Relaxed point defects in TeS3Cd4 (I-42m)

Each is one defect in a periodic cell, named by the atoms that it adds and removes. Nearby atoms may have rearranged, and its site needn't be the most stable one. Unless it was free, the lattice is the bulk crystal's, which may come from another functional.

One S vacancy (Cd24S17Te6, charge +2), relaxed in r2SCAN+rVV10:
47
Lattice="3.0117 -9.0352 -5.9908 3.0117 9.0352 -5.9908 9.0352 -3.0117 5.9908" pbc="T T T"
S 6.02 -3.081 -8.992
S 9.006 -0.072 -8.913
Cd 4.601 -4.686 -7.62
Cd 7.364 -1.502 -7.559
Cd 4.192 0.928 -7.218
S 6.088 -5.979 -6.023
Te 3.095 -3.023 -5.952
Te 9.039 -3.032 -5.995
S 6.046 -0.061 -5.95
S 11.992 -0.035 -6.016
Te 9.031 2.971 -6.01
Te 3.051 3.081 -6.039
S 5.952 6.12 -5.962
Te 14.955 -2.977 -5.948
Cd 5.062 -7.833 -4.804
Cd 7.491 -4.65 -4.383
Cd 13.453 -4.719 -4.378
Cd 10.597 -1.401 -4.4
Cd 7.385 1.42 -4.394
Cd 4.672 4.606 -4.38
Cd 4.623 -1.384 -4.295
S 11.962 -3.106 -3.064
S 9.05 -6.086 -3.004
S 6.14 -2.958 -3.019
S 9.042 0.043 -3.034
S 3.008 0.059 -2.995
S 6.071 3.043 -2.99
S 9.043 6.036 -2.962
S 11.984 3.113 -2.94
Cd 7.625 -7.657 -1.652
Cd 10.451 -10.376 -1.635
Cd 10.405 -4.495 -1.579
Cd 1.579 -1.5 -1.596
Cd 7.74 -1.55 -1.572
Cd 4.477 1.642 -1.626
Cd 10.39 1.622 -1.612
Cd 7.67 4.417 -1.557
Cd 4.82 -3.922 -1.186
S 9.068 -3.028 -0.007
Te 5.995 -0.039 -0.014
S 9.04 2.992 0
Cd 9.98 -7.202 1.211
Cd 10.45 -1.574 1.543
Cd 7.626 1.586 1.531
Cd 7.59 -4.344 1.576
Cd 4.429 -1.622 1.66
S 9.032 0 2.946

One S vacancy (Cd24S17Te6, charge -2), relaxed in r2SCAN+rVV10:
47
Lattice="3.0117 -9.0352 -5.9908 3.0117 9.0352 -5.9908 9.0352 -3.0117 5.9908" pbc="T T T"
S 6.01 -3.08 -9.104
Cd 6.933 -0.975 -7.652
Cd 5.01 0.927 -7.674
Cd 4.617 -4.527 -7.547
Te 8.79 -2.737 -6.169
Te 3.232 2.719 -6.143
S 6.046 -5.964 -5.982
Te 15.042 -2.989 -5.97
S 6.016 5.987 -5.99
Te 3.265 -2.753 -5.849
Te 8.803 2.749 -5.811
Cd 10.596 -1.359 -4.511
Cd 4.587 4.504 -4.46
Cd 4.657 -7.376 -4.383
Cd 13.391 -4.658 -4.422
Cd 7.484 -4.511 -4.43
Cd 5.095 -0.971 -4.352
Cd 7.01 0.926 -4.33
S 11.943 -3.011 -3.123
S 6.067 -9.014 -3.026
S 3.003 -5.984 -3.032
S 9.052 -5.975 -2.976
S 6.039 3.048 -2.959
S 12.05 2.987 -2.979
S 9.028 6.029 -2.984
S 6.037 -3.084 -2.903
S 2.978 0.009 -2.948
S 9.104 -0.036 -2.928
Cd 10.452 -10.401 -1.614
Cd 7.572 -7.562 -1.57
Cd 7.71 -1.688 -1.582
Cd 1.606 -1.609 -1.57
Cd 4.396 1.651 -1.607
Cd 4.449 -4.513 -1.532
Cd 10.52 -4.405 -1.54
Cd 10.55 1.487 -1.512
Cd 7.515 4.526 -1.524
S 9.013 2.997 -0.085
S 9.093 -8.936 -0.026
Te 6.044 -0.017 -0.037
S 9.006 -3.112 0.09
Cd 10.566 -7.508 1.526
Cd 7.505 -4.558 1.582
Cd 4.398 -1.609 1.57
Cd 10.476 -1.607 1.567
Cd 7.614 1.636 1.566
S 9.066 0.05 2.977

One Te vacancy (Cd24S18Te5, charge +2), relaxed in r2SCAN+rVV10:
47
Lattice="3.0117 -9.0352 -5.9908 3.0117 9.0352 -5.9908 9.0352 -3.0117 5.9908" pbc="T T T"
S 6.059 -3 -8.993
S 9.04 -0.035 -8.984
S 5.988 3.01 -8.988
Cd 4.634 -4.595 -7.539
Cd 7.401 -1.376 -7.538
Cd 4.63 1.385 -7.538
S 5.999 -6.065 -6.001
Te 9.009 -3.027 -6.007
S 6.023 0.011 -5.963
S 12.079 -0.049 -5.983
Te 9.032 2.994 -5.979
S 5.983 6.04 -5.962
Cd 7.419 -4.627 -4.407
Cd 4.635 -1.389 -4.396
Cd 10.597 -1.414 -4.426
Cd 7.424 1.393 -4.375
Cd 4.614 4.566 -4.405
Cd 4.863 -7.186 -4.115
Cd 13.224 -4.857 -4.145
S 9.046 -6.047 -3.02
S 5.993 -3.035 -2.999
S 12.072 -2.977 -3.025
S 2.996 0.036 -2.976
S 9.047 -0.004 -3.001
S 6.027 3.011 -2.986
S 12.023 3.025 -2.997
S 9.063 5.985 -2.991
Cd 10.221 -10.196 -1.876
Cd 1.854 -1.849 -1.856
Cd 7.656 -7.626 -1.56
Cd 10.417 -4.399 -1.626
Cd 7.64 -1.635 -1.639
Cd 4.457 1.605 -1.567
Cd 10.449 1.569 -1.59
Cd 7.608 4.411 -1.578
Cd 4.414 -4.415 -1.546
Te 12.042 -5.985 -0.017
S 9.04 -3.008 -0.038
Te 6.056 -0.026 -0.013
Te 12.046 -0.013 0
S 9.086 3.042 -0.033
Cd 10.439 -7.609 1.546
Cd 7.658 -4.402 1.525
Cd 10.426 -1.63 1.541
Cd 7.652 1.619 1.538
Cd 4.443 -1.62 1.564
S 9.084 0.007 2.992

One Te vacancy (Cd24S18Te5, charge -2), loosely relaxed in r2SCAN+rVV10:
47
Lattice="3.0117 -9.0352 -5.9908 3.0117 9.0352 -5.9908 9.0352 -3.0117 5.9908" pbc="T T T"
S 5.884 -2.809 -9.246
Cd 4.629 -4.528 -7.76
Cd 7.381 -1.44 -7.688
Cd 4.664 1.408 -7.68
S 5.977 -5.933 -6.076
Te 9.028 -3.007 -6.015
S 6.018 -0.021 -6.024
Cd 13.476 -4.066 -5.066
Cd 4.626 -7.97 -5.034
Cd 7.423 1.411 -4.458
Cd 7.411 -4.657 -4.419
Cd 4.577 -1.381 -4.4
Cd 10.651 -1.343 -4.405
Cd 4.554 4.708 -4.442
S 3.119 -6.208 -3.219
S 12.047 -3.01 -3.05
S 6.005 3.052 -3.061
S 6.045 -9.059 -3.023
S 9.056 -6.05 -2.999
S 6.004 -3.023 -2.999
S 2.995 0.008 -2.961
S 9.014 0.032 -2.975
S 9.082 5.988 -2.951
Cd 4.337 -4.531 -1.697
Cd 7.695 -7.733 -1.581
Cd 10.461 -4.391 -1.61
Cd 7.597 -1.607 -1.556
Cd 4.396 1.677 -1.621
Cd 10.48 1.683 -1.596
Cd 7.667 4.343 -1.58
Cd 10.522 -11.063 -0.921
Cd 1.574 -0.957 -0.901
S 2.993 -3.036 -0.087
Te 6.076 -6.018 -0.028
Te 12.039 -6.041 -0.009
S 9.028 -3.02 0.011
Te 5.982 0.023 0.031
Te 12.039 -0.047 -0.019
S 9.151 -9.001 0.085
S 9.019 2.938 0.067
Cd 4.413 -1.727 1.608
Cd 7.707 -4.47 1.678
Cd 10.384 -1.592 1.661
Cd 7.717 1.459 1.72
Cd 10.45 -7.554 1.773
S 9.182 -5.841 3.245
S 8.96 -0.193 3.247

One Te vacancy (Cd24S18Te5, charge -1, atomic moments summing to 0.5 μB), relaxed in r2SCAN+rVV10:
47
Lattice="3.0117 -9.0352 -5.9908 3.0117 9.0352 -5.9908 9.0352 -3.0117 5.9908" pbc="T T T"
S 5.904 -2.819 -9.216
Cd 4.622 -4.54 -7.724
Cd 4.648 1.406 -7.651
Cd 7.372 -1.413 -7.648
S 5.92 -6.02 -6.057
Te 8.987 -3.025 -6.014
S 5.985 -0.019 -5.988
Cd 13.641 -4.136 -4.955
Cd 4.474 -7.907 -4.93
Cd 7.358 -4.689 -4.425
Cd 4.542 -1.382 -4.356
Cd 10.627 -1.361 -4.431
Cd 7.418 1.411 -4.447
Cd 4.584 4.703 -4.431
S 3.097 -6.194 -3.197
S 5.997 -9.063 -3.072
S 12.104 -3.004 -3.119
S 9.045 -6.047 -3.016
S 5.992 -3.026 -2.997
S 9.029 0.031 -2.985
S 6.008 3.049 -3.035
S 2.939 -0.002 -2.889
S 9.138 5.991 -2.898
Cd 4.328 -4.492 -1.668
Cd 10.488 -4.386 -1.669
Cd 7.674 -7.734 -1.619
Cd 7.617 -1.622 -1.575
Cd 4.412 1.653 -1.598
Cd 10.468 1.673 -1.591
Cd 7.657 4.362 -1.566
Cd 10.656 -10.959 -1.027
Cd 1.423 -1.085 -1.009
S 9.148 -9.064 0.028
Te 6.068 -6.025 -0.031
Te 12.032 -6.021 -0.015
S 2.993 -2.963 -0.046
S 9.064 -3.028 -0.019
Te 6.037 0.023 0.03
Te 12.045 -0.033 -0.007
S 9.083 3.02 0.071
Cd 7.714 -4.457 1.64
Cd 4.48 -1.697 1.639
Cd 10.401 -1.603 1.643
Cd 10.436 -7.58 1.71
Cd 7.737 1.518 1.698
S 9.173 -5.86 3.216
S 8.971 -0.181 3.216

One Cd vacancy (Cd23S18Te6, charge -2), relaxed in r2SCAN+rVV10:
47
Lattice="3.0117 -9.0352 -5.9908 3.0117 9.0352 -5.9908 9.0352 -3.0117 5.9908" pbc="T T T"
S 6.012 -2.988 -9.007
Cd 7.5 -1.354 -7.656
Cd 4.687 1.45 -7.658
Cd 4.697 -4.662 -7.569
S 5.879 -6.171 -5.989
S 6.021 -0.016 -6.017
Te 3.011 2.985 -5.98
Te 8.978 -3.045 -5.948
Te 3.303 -8.741 -5.692
Cd 7.278 -4.779 -4.483
Cd 13.578 -4.489 -4.548
Cd 7.434 1.402 -4.452
Cd 4.601 -1.426 -4.439
Cd 10.666 -1.415 -4.436
Cd 4.628 4.659 -4.413
S 5.991 -9.009 -3.1
S 3.04 -6.063 -3.097
S 9.003 -6.045 -3.017
S 6.004 -3.05 -3.024
S 12.057 -3.019 -3.012
S 3.011 -0.03 -2.992
S 9.042 -0.004 -3.009
S 6.04 3.012 -3.016
Cd 7.589 -7.749 -1.663
Cd 4.305 -4.466 -1.66
Cd 10.43 -4.428 -1.638
Cd 7.613 -1.644 -1.625
Cd 10.437 1.616 -1.579
Cd 4.361 1.667 -1.572
Cd 7.628 4.434 -1.577
Cd 10.566 -10.546 -1.429
Cd 1.503 -1.481 -1.424
Te 6.039 -6.02 -0.056
S 9.048 -9.021 0.001
Te 12.017 -6.054 -0.036
S 3.04 -2.995 -0.002
S 9.038 -3.02 -0.019
Te 6.023 -0.014 -0.038
S 9.056 3.039 0.016
Cd 7.625 -4.429 1.572
Cd 10.418 -1.626 1.623
Cd 7.632 1.602 1.579
Cd 10.441 -7.648 1.666
Cd 4.415 -1.597 1.658
S 9.036 -5.969 3.046
S 6.085 -3.011 3.038
S 9.012 -0.005 3.008

One Cd vacancy (Cd23S18Te6, charge -1, atomic moments summing to 0.6 μB), relaxed in r2SCAN+rVV10:
47
Lattice="3.0117 -9.0352 -5.9908 3.0117 9.0352 -5.9908 9.0352 -3.0117 5.9908" pbc="T T T"
S 6.024 -3.02 -8.982
Cd 4.657 -4.672 -7.564
Cd 7.472 -1.366 -7.63
Cd 4.68 1.44 -7.644
S 5.813 -6.237 -5.98
S 6.011 -0.017 -6.009
S 12.013 0.035 -5.983
Te 3.026 3 -5.99
Te 8.931 -3.083 -5.949
Te 3.324 -8.72 -5.736
Cd 7.23 -4.828 -4.458
Cd 13.576 -4.499 -4.426
Cd 4.598 -1.438 -4.439
Cd 10.627 -1.426 -4.448
Cd 7.427 1.401 -4.449
Cd 4.642 4.65 -4.415
S 5.961 -9.047 -3.112
S 3.028 -6.11 -3.135
S 8.997 -6.057 -3.036
S 5.994 -3.065 -3.029
S 12.041 -3.002 -3.008
S 3.026 -0.01 -3.008
S 9.045 0.006 -3.008
S 6.044 3.017 -2.998
Cd 7.555 -7.728 -1.686
Cd 4.314 -4.508 -1.687
Cd 10.416 -4.436 -1.647
Cd 7.613 -1.649 -1.645
Cd 10.443 1.62 -1.583
Cd 4.374 1.662 -1.567
Cd 7.631 4.451 -1.575
Cd 10.543 -10.41 -1.447
Cd 1.629 -1.501 -1.446
Te 12.001 -6.054 -0.034
Te 6.036 -6.014 -0.038
S 3.082 -3.02 0.005
S 9.033 -3.022 -0.033
Te 6.045 -0.004 -0.038
S 9.112 3.102 0.02
Cd 7.639 -4.418 1.577
Cd 10.428 -1.634 1.584
Cd 7.659 1.636 1.551
Cd 10.425 -7.637 1.67
Cd 4.45 -1.6 1.656
S 9.025 0 2.97
S 9.061 -5.931 3.087
S 6.129 -2.983 3.085

One interstitial S atom (Cd24S19Te6, charge -2), loosely relaxed in r2SCAN+rVV10:
49
Lattice="3.0117 -9.0352 -5.9908 3.0117 9.0352 -5.9908 9.0352 -3.0117 5.9908" pbc="T T T"
S 6.021 -2.987 -9.011
S 8.764 0.016 -9.05
Cd 4.715 -4.599 -7.558
Cd 7.34 -1.353 -7.583
Cd 4.721 1.419 -7.591
Te 9.074 -2.942 -6.069
Te 3.066 3.04 -6.063
S 6.067 -6.029 -5.98
Te 3.012 -3.045 -5.976
Te 14.977 -3.006 -5.995
Te 9.071 2.916 -6.016
S 5.991 0.001 -5.915
S 12.117 0.024 -5.708
Cd 4.548 -7.366 -4.453
Cd 7.501 -4.583 -4.477
Cd 4.624 4.729 -4.478
Cd 13.387 -4.667 -4.418
Cd 4.588 -1.428 -4.374
Cd 7.416 1.406 -4.359
Cd 10.694 -1.437 -4.35
S 9.026 -9.09 -3.054
S 6.019 -3.061 -3.068
S 2.91 -0.036 -3.089
S 5.933 3.053 -3.092
S 9.077 -5.768 -2.978
S 9.068 0.004 -3.009
S 8.986 5.689 -3.033
S 3.096 -5.958 -2.919
S 12.128 -3.013 -2.939
S 12.06 3.043 -2.898
Cd 4.257 1.666 -1.777
Cd 7.662 -1.68 -1.703
Cd 10.393 -10.479 -1.599
Cd 7.674 -7.677 -1.593
Cd 10.394 1.635 -1.57
Cd 7.581 4.268 -1.567
Cd 4.506 -4.376 -1.514
Cd 10.484 -4.339 -1.525
Cd 1.614 -1.556 -1.531
Te 5.968 0.031 -0.45
S 9.002 -2.981 0.011
S 3.077 -2.936 -0.004
S 8.96 2.914 0.077
Cd 10.442 -1.55 1.507
Cd 7.671 -4.497 1.564
Cd 4.507 -1.524 1.593
Cd 7.504 1.478 1.624
Cd 10.468 -7.596 1.745
S 9.283 0.017 3.015

One interstitial S atom (Cd24S19Te6, charge -1, atomic moments summing to 0.7 μB), relaxed in r2SCAN+rVV10:
49
Lattice="3.0117 -9.0352 -5.9908 3.0117 9.0352 -5.9908 9.0352 -3.0117 5.9908" pbc="T T T"
S 6.024 -2.994 -9.021
S 8.755 -0.014 -9.036
Cd 7.308 -1.373 -7.555
Cd 4.697 1.439 -7.604
Cd 4.754 -4.577 -7.508
Te 9.05 -2.961 -6.065
Te 3.033 -3.004 -5.975
Te 3.04 3.01 -6.034
S 6.071 -6.003 -5.899
S 5.97 0.017 -5.932
S 12.046 0.013 -5.939
Cd 4.519 -7.391 -4.454
Cd 13.441 -4.611 -4.426
Cd 7.497 -4.536 -4.404
Cd 4.603 -1.404 -4.355
Cd 10.672 -1.404 -4.421
Cd 7.424 1.404 -4.395
Cd 4.614 4.652 -4.439
Cd 10.718 -7.372 -4.233
S 9.034 -9.061 -3.33
S 3.028 -5.949 -2.992
S 6.032 -3.002 -2.993
S 12.113 -2.963 -2.996
S 2.97 -0.034 -2.99
S 9.052 -0.009 -3.011
S 5.937 2.983 -3.039
S 12.058 2.985 -2.968
S 8.965 5.698 -3.008
S 9.107 -5.748 -2.93
Cd 10.372 -10.473 -1.714
Cd 7.635 -7.661 -1.739
Cd 4.46 -4.399 -1.56
Cd 7.73 -1.696 -1.623
Cd 1.579 -1.614 -1.559
Cd 10.419 1.606 -1.582
Cd 4.276 1.661 -1.629
Cd 10.523 -4.273 -1.509
Cd 7.559 4.251 -1.542
Te 6.051 0.034 -0.275
Te 6.044 -6.117 -0.072
S 3.028 -2.996 -0.011
S 9.039 -2.993 0.09
S 9.029 2.955 0.053
Cd 10.424 -7.628 1.576
Cd 7.631 -4.524 1.558
Cd 10.482 -1.571 1.601
Cd 4.361 -1.675 1.674
S 9.291 0.034 3.08
Te 8.957 -2.986 5.917

One interstitial Te atom (Cd24S18Te7, charge -2), loosely relaxed in r2SCAN+rVV10:
49
Lattice="3.0117 -9.0352 -5.9908 3.0117 9.0352 -5.9908 9.0352 -3.0117 5.9908" pbc="T T T"
S 6.643 -2.795 -8.775
Cd 4.777 1.381 -7.684
Cd 7.837 -1.127 -7.377
Cd 5.178 -4.209 -7.2
S 6.127 0.102 -5.968
Te 3.11 -2.908 -5.886
S 6.15 -6.061 -5.846
Te 14.973 -3.206 -5.826
Te 9.035 -2.971 -5.685
Cd 4.54 -7.445 -4.469
Cd 4.572 4.672 -4.529
Cd 4.699 -1.246 -4.355
Cd 7.533 1.533 -4.421
Cd 13.519 -5.154 -4.271
Cd 10.83 -1.386 -4.296
Cd 7.369 -4.595 -4.171
S 5.785 2.88 -3.163
S 12.337 -3.078 -3.148
S 9.095 0.047 -3.068
S 2.964 0.051 -3.062
S 6.156 -8.762 -2.981
S 9.07 -6.036 -3.018
S 3.112 -5.936 -3.022
S 5.98 -2.916 -2.932
S 8.476 5.921 -2.923
Cd 10.729 -4.509 -1.851
Cd 1.504 -1.505 -1.686
Cd 10.371 1.761 -1.654
Cd 7.793 -1.616 -1.634
Cd 4.326 1.554 -1.589
Cd 7.077 4.37 -1.637
Cd 4.436 -4.359 -1.512
Cd 10.137 -10.822 -1.427
Cd 7.737 -7.495 -1.448
S 9.251 -3.174 -0.395
Te 12.145 0.03 -0.3
S 8.851 3.214 -0.33
S 2.946 -2.909 -0.098
Te 5.976 -0.101 -0.133
S 9.127 -9.006 0.036
Te 6.159 -5.81 0.111
Cd 10.528 -1.622 1.306
Cd 7.428 1.743 1.26
Cd 10.487 -7.545 1.624
Cd 4.288 -1.524 1.585
Cd 7.69 -3.975 1.684
S 8.291 -1.663 2.403
Te 9.801 1.244 2.52
S 8.986 -5.934 2.88

One interstitial Te atom (Cd24S18Te7, charge -1, atomic moments summing to 0.6 μB), loosely relaxed in r2SCAN+rVV10:
49
Lattice="3.0117 -9.0352 -5.9908 3.0117 9.0352 -5.9908 9.0352 -3.0117 5.9908" pbc="T T T"
Te 6.013 -0.124 -11.796
S 6.375 -2.881 -8.847
Cd 4.764 1.384 -7.732
Cd 7.672 -1.211 -7.501
Cd 5 -4.308 -7.176
S 6.103 0.091 -6.012
S 6.183 -6.037 -5.856
Te 3.068 -2.863 -5.86
Te 9.024 -2.977 -5.842
Cd 7.516 1.518 -4.475
Cd 4.561 4.644 -4.511
Cd 4.619 -7.399 -4.426
Cd 10.748 -1.389 -4.355
Cd 4.741 -1.254 -4.359
Cd 13.493 -4.999 -4.329
Cd 7.385 -4.521 -4.22
S 12.234 -3.067 -3.133
S 9.077 0.059 -3.074
S 5.851 2.919 -3.139
S 6.14 -8.852 -2.976
S 9.013 -6.008 -3.011
S 3.113 -5.923 -3.027
S 3.025 0.026 -3.024
S 8.647 5.943 -2.951
S 5.997 -2.902 -2.917
Cd 10.655 -4.516 -1.814
Cd 10.418 1.717 -1.669
Cd 7.251 4.365 -1.67
Cd 7.766 -1.557 -1.619
Cd 1.553 -1.517 -1.638
Cd 4.368 1.59 -1.593
Cd 7.693 -7.534 -1.47
Cd 4.442 -4.36 -1.509
Cd 10.188 -10.767 -1.36
S 9.169 -3.164 -0.352
Te 12.121 0.014 -0.256
S 8.974 3.203 -0.262
Te 6.02 -0.043 -0.077
S 2.964 -2.933 -0.045
S 9.107 -8.985 0.053
Te 6.164 -5.822 0.103
Cd 10.638 -1.799 1.244
Cd 7.422 1.868 1.277
Cd 10.463 -7.535 1.649
Cd 4.346 -1.536 1.574
Cd 7.717 -3.969 1.689
S 8.407 -1.529 2.487
Te 9.692 0.947 2.535
S 8.999 -5.894 2.921

S in place of one Cd atom (Cd23S19Te6, charge +1, atomic moments summing to 0.7 μB), loosely relaxed in r2SCAN+rVV10:
48
Lattice="3.0117 -9.0352 -5.9908 3.0117 9.0352 -5.9908 9.0352 -3.0117 5.9908" pbc="T T T"
S 6.077 -2.981 -8.989
S 9.048 -0.094 -8.971
S 5.863 3.01 -8.923
Cd 4.509 -4.523 -7.747
Cd 7.459 -1.37 -7.536
Cd 4.586 1.352 -7.509
S 5.947 -6.102 -6.167
Te 8.955 -3.115 -5.954
S 6.026 -0.019 -5.952
Te 3.01 3.029 -5.953
Te 3.227 -8.787 -5.949
S 11.997 0.004 -5.92
S 4.681 -7.103 -4.865
Cd 4.631 -1.485 -4.462
Cd 10.583 -1.448 -4.401
Cd 7.451 1.395 -4.403
Cd 4.66 4.627 -4.409
Cd 7.387 -4.693 -4.305
Cd 13.515 -4.535 -4.302
S 3.011 -0.037 -3.077
S 9.021 -6.106 -2.997
S 5.966 -3.076 -2.981
S 12.019 -3.018 -2.971
S 9.033 -0.01 -2.969
S 6.061 3.033 -2.985
S 12.033 3.122 -2.891
Cd 4.533 1.455 -1.742
Cd 10.399 -10.28 -1.577
Cd 7.573 -7.71 -1.596
Cd 4.346 -4.501 -1.578
Cd 10.417 -4.478 -1.598
Cd 7.608 -1.651 -1.616
Cd 1.745 -1.625 -1.567
Cd 10.439 1.606 -1.579
Cd 7.669 4.433 -1.566
Te 11.997 -6.107 0.018
Te 6.039 -6.028 0.008
S 3.072 -3.003 0.043
S 9.03 -3.039 -0.043
Te 6.047 -0.018 0.021
S 9.169 3.13 0.022
Cd 10.409 -1.64 1.534
Cd 7.67 1.696 1.491
Cd 7.639 -4.394 1.581
Cd 10.328 -7.609 1.694
Cd 4.466 -1.635 1.677
S 9.003 0.002 2.908
S 6.117 -3.002 3.081

Cd in place of one S atom (Cd25S17Te6, charge +4), relaxed in r2SCAN+rVV10:
48
Lattice="3.0117 -9.0352 -5.9908 3.0117 9.0352 -5.9908 9.0352 -3.0117 5.9908" pbc="T T T"
S 6.004 -3.086 -8.979
S 8.988 -0.111 -8.935
Cd 4.608 -4.723 -7.611
Cd 7.374 -1.53 -7.553
Cd 4.46 4.702 -7.41
Cd 4.174 0.806 -7.241
S 11.973 -0.041 -6.069
S 6.087 -5.998 -6.027
Te 9.052 -3.052 -6.025
Te 3.126 -3.021 -5.987
S 6.071 -0.054 -5.986
Te 9.051 2.925 -6.005
Te 14.924 -2.972 -5.9
Te 2.987 2.959 -5.936
Cd 5.052 -7.819 -4.786
Cd 10.617 -1.428 -4.47
Cd 13.441 -4.762 -4.375
Cd 7.53 -4.684 -4.425
Cd 7.385 1.388 -4.412
Cd 4.694 -1.423 -4.347
Cd 4.696 4.6 -4.187
S 11.958 -3.116 -3.119
S 6.194 -2.979 -3.075
S 9.055 -0.005 -3.101
S 3.118 0.116 -3.082
S 9.051 -6.135 -3.041
S 6.136 3.007 -2.974
S 12.044 3.073 -2.935
S 9.12 5.981 -2.926
Cd 7.606 -7.678 -1.706
Cd 10.439 -4.559 -1.67
Cd 10.481 -10.357 -1.62
Cd 7.781 -1.583 -1.625
Cd 1.646 -1.197 -1.59
Cd 10.241 1.558 -1.613
Cd 4.516 1.67 -1.587
Cd 7.697 4.401 -1.53
Cd 4.984 -3.899 -1.177
S 9.112 -3.082 -0.07
Te 5.984 -0.134 -0.064
S 2.976 -2.919 -0.027
S 9.035 2.953 0.017
Cd 9.962 -7.175 1.057
Cd 7.544 -4.296 1.464
Cd 7.575 1.525 1.482
Cd 10.257 -1.773 1.702
Cd 4.551 -1.583 1.795
S 9.035 0.003 2.926

Cd in place of one S atom (Cd25S17Te6, charge -2), relaxed in r2SCAN+rVV10:
48
Lattice="3.0117 -9.0352 -5.9908 3.0117 9.0352 -5.9908 9.0352 -3.0117 5.9908" pbc="T T T"
S 5.942 -3.01 -8.936
S 9.327 -0.261 -8.834
Cd 4.348 1.616 -8.036
Cd 7.344 -1.308 -7.602
Cd 4.545 -4.636 -7.516
S 6.181 -6.082 -6.198
S 5.863 0.194 -6.2
Te 8.94 -2.996 -5.991
Te 3.062 -8.969 -5.912
S 5.947 6.171 -5.819
Cd 4.641 -1.388 -4.664
Cd 7.454 1.451 -4.621
Cd 5.168 -7.679 -4.46
Cd 10.661 -1.391 -4.47
Cd 7.339 -4.69 -4.388
Cd 13.434 -4.59 -4.408
Cd 4.551 4.642 -4.383
S 6.16 -2.803 -3.126
S 3.023 -0.098 -3.061
S 9.059 0.107 -3.105
S 6.085 3.02 -3.09
S 8.939 -6.1 -2.971
S 11.821 -3.175 -3.013
S 11.927 3.055 -2.965
S 9.196 5.949 -2.861
Cd 3.753 -6.3 -2.774
Cd 3.986 -3.729 -2.039
Cd 4.513 1.523 -1.775
Cd 7.783 -1.556 -1.65
Cd 1.514 -1.593 -1.58
Cd 7.575 4.447 -1.574
Cd 10.409 -4.627 -1.481
Cd 10.373 1.647 -1.533
Cd 10.396 -10.342 -1.426
Cd 7.599 -7.637 -1.374
Te 5.808 -5.787 -0.26
S 9.026 -3.057 -0.008
Te 6.052 -0.058 -0.04
S 8.953 3.037 0.044
Te 11.95 -0.026 0.061
S 9.141 -8.887 0.202
Te 11.912 -6.252 0.197
Cd 7.54 -4.51 1.485
Cd 10.377 -1.669 1.642
Cd 7.571 1.594 1.614
Cd 4.628 -1.779 1.654
Cd 10.563 -7.875 2.424
S 8.977 -0.023 3.016

Cd in place of one S atom (Cd25S17Te6, charge -4), loosely relaxed in r2SCAN+rVV10:
48
Lattice="3.0117 -9.0352 -5.9908 3.0117 9.0352 -5.9908 9.0352 -3.0117 5.9908" pbc="T T T"
S 6 -2.952 -9.005
Cd 5.378 1.015 -8.154
Cd 4.885 3.731 -7.947
Cd 7.417 -1.252 -7.625
Cd 4.617 -4.527 -7.536
S 5.98 -6.052 -6.078
Te 9.009 -2.948 -6.008
Te 3.17 -8.936 -5.937
Te 9.09 3.024 -5.896
S 6.173 5.945 -5.894
S 6.017 -0.111 -5.759
Cd 7.342 -4.64 -4.508
Cd 13.453 -4.476 -4.449
Cd 10.734 -1.305 -4.436
Cd 7.456 1.38 -4.375
Cd 4.577 4.635 -4.442
Cd 4.609 -1.518 -4.258
Cd 4.001 -6.613 -4.086
S 5.886 -8.942 -3.184
S 8.962 -6 -3.041
S 11.961 -2.982 -3.005
S 6.028 3.014 -2.99
S 9.002 6.002 -2.983
S 6.175 -3.018 -2.914
S 2.999 -0.088 -2.879
S 9.156 0.068 -2.945
Cd 4.534 -4.785 -1.956
Cd 7.429 -7.622 -1.74
Cd 10.343 -4.342 -1.651
Cd 10.452 -10.56 -1.554
Cd 7.735 -1.542 -1.585
Cd 4.41 1.612 -1.587
Cd 7.601 4.417 -1.56
Cd 10.587 1.651 -1.497
Cd 1.616 -1.756 -1.423
S 8.895 -9.051 -0.277
Te 11.957 -5.912 -0.035
Te 6.034 -0.015 0.021
S 9.043 3.037 0.021
S 9.017 -2.985 0.066
Te 11.973 -0.171 0.141
Cd 10.682 -8.11 1.331
Cd 7.615 1.641 1.6
Cd 7.658 -4.411 1.673
Cd 4.336 -1.569 1.692
Cd 10.362 -1.67 1.8
S 9.075 -5.991 2.985
S 8.961 0.056 3.077

Cd in place of one S atom (Cd25S17Te6, charge +3, atomic moments summing to 0.5 μB), relaxed in r2SCAN+rVV10:
48
Lattice="3.0117 -9.0352 -5.9908 3.0117 9.0352 -5.9908 9.0352 -3.0117 5.9908" pbc="T T T"
S 5.998 -3.062 -8.965
S 9.025 -0.116 -8.923
Cd 4.894 4.284 -7.842
Cd 4.599 -4.706 -7.608
Cd 7.367 -1.493 -7.541
Cd 4.197 0.881 -7.249
S 6.087 -5.989 -6.025
Te 3.106 -3.011 -5.989
Te 9.041 -3.03 -6.003
S 6.048 -0.038 -5.953
S 11.998 -0.032 -6.029
Te 9.042 2.955 -6.003
Te 3.025 3.063 -5.991
S 5.923 6.093 -6.016
Te 14.921 -2.922 -5.882
Cd 5.069 -7.808 -4.755
Cd 7.503 -4.658 -4.407
Cd 13.438 -4.727 -4.374
Cd 10.607 -1.406 -4.436
Cd 7.398 1.409 -4.388
Cd 4.646 -1.405 -4.324
Cd 4.671 4.643 -4.266
S 11.941 -3.107 -3.076
S 9.033 -6.117 -3.025
S 6.16 -2.963 -3.049
S 9.054 0.021 -3.046
S 3.05 0.067 -3.013
S 6.091 3.037 -2.989
S 9.094 5.996 -2.961
S 12.034 3.072 -2.91
Cd 7.62 -7.67 -1.653
Cd 10.457 -10.359 -1.646
Cd 10.397 -4.539 -1.624
Cd 7.741 -1.569 -1.591
Cd 1.543 -1.333 -1.563
Cd 10.306 1.625 -1.605
Cd 4.494 1.657 -1.611
Cd 7.672 4.426 -1.55
Cd 4.817 -4.016 -1.297
S 9.085 -3.054 -0.043
Te 5.981 -0.085 -0.037
S 9.018 2.99 0.018
Cd 10.128 -7.323 1.243
Cd 7.602 -4.357 1.526
Cd 7.59 1.554 1.51
Cd 10.368 -1.696 1.615
Cd 4.481 -1.65 1.682
S 9.047 -0.002 2.917
